Relaxed surfaces of BaZnP2O7 (P-1)

Miller indices refer to the conventional cell with roughly a = 5.3 Å, b = 7.3 Å, c = 7.6 Å, alpha = 102.7°, beta = 92.1°, gamma = 94.1°. A slab's termination, or an adsorbate's site, needn't be the most stable one. Unless it was free, the lattice is the bulk crystal's, which may come from another functional.

A (010) slab (4 Ba, 28 O, 8 P and 4 Zn atoms), relaxed in r2SCAN:
44
Lattice="5.3112 0 0 0.3317 7.588 0 0 0 29.8002" pbc="T T F"
O 0.7 2.72 8.021
O 1 0.289 8.674
O 1.516 5.385 8.973
P 1.133 1.835 9.127
Ba 4.085 4.279 9.271
O 2.599 1.994 9.588
P 1.297 6.658 9.735
O 0.158 1.973 10.337
O 5.186 6.681 10.352
Zn 3.6 0.632 10.626
O 2.357 6.946 10.794
O 4.426 4.048 12.079
O 1.908 4.058 12.13
Zn 0.501 2.615 12.194
O 4.023 1.116 12.506
P 3.176 4.18 12.966
O 1.566 1.258 13.102
Ba 0.604 6.394 13.268
P 2.992 1.391 13.635
O 3.21 5.447 13.785
O 3.212 2.945 13.999
O 3.276 0.593 14.857
O 0.451 4.286 14.943
O 0.516 1.933 15.802
O 0.85 7.019 16.015
P 0.735 3.487 16.165
Ba 3.456 6.072 16.532
O 2.162 3.62 16.698
P 0.551 0.699 16.835
O 5.016 3.762 17.294
Zn 3.227 2.264 17.606
O 1.819 0.82 17.67
O 4.612 0.831 17.721
O 1.702 5.52 19.006
Zn 5.439 4.246 19.174
O 4.185 5.786 19.449
O 3.569 2.905 19.463
P 2.762 5.809 20.065
O 1.129 2.884 20.212
Ba 4.954 0.599 20.53
P 2.595 3.043 20.673
O 2.543 7.081 20.827
O 2.728 4.589 21.126
O 3.028 2.159 21.78

A (010) slab (4 Ba, 28 O, 8 P and 4 Zn atoms), relaxed in r2SCAN:
44
Lattice="5.3112 0 0 0.3317 7.588 0 0 0 28.5559" pbc="T T F"
O 2.439 2.5 8.028
O 5.014 2.523 8.045
Zn 1.035 1.106 8.41
O 5.226 7.259 8.492
O 2.676 7.224 8.703
P 3.72 2.624 8.847
Ba 1.13 4.838 9.153
P 4.019 7.417 9.43
O 3.711 3.905 9.662
O 3.713 1.387 9.89
O 4.147 6.588 10.668
O 0.987 2.676 10.82
O 1.083 0.326 11.622
O 1.401 5.406 11.81
P 1.243 1.873 12.051
Ba 3.988 4.473 12.317
P 1.406 6.668 12.641
O 2.64 2.035 12.652
O 0.168 2.101 13.146
Zn 3.738 0.641 13.48
O 2.647 6.778 13.519
O 5.435 6.779 13.476
O 1.941 4.062 15.037
Zn 0.517 2.611 15.076
O 4.463 4.062 15.08
O 4.088 1.151 15.41
O 1.616 1.217 15.904
P 3.181 4.173 15.915
Ba 0.599 6.367 16.238
P 3.013 1.379 16.505
O 3.186 5.434 16.746
O 3.173 2.926 16.934
O 3.268 0.576 17.736
O 0.44 4.252 17.888
O 0.543 1.865 18.666
O 0.876 6.935 18.894
P 0.569 3.423 19.126
Ba 3.458 6.002 19.402
P 0.536 0.629 19.709
O 1.911 3.617 19.853
Zn 3.221 2.146 20.146
O 4.672 3.582 20.064
O 4.553 0.729 20.511
O 1.817 0.752 20.528
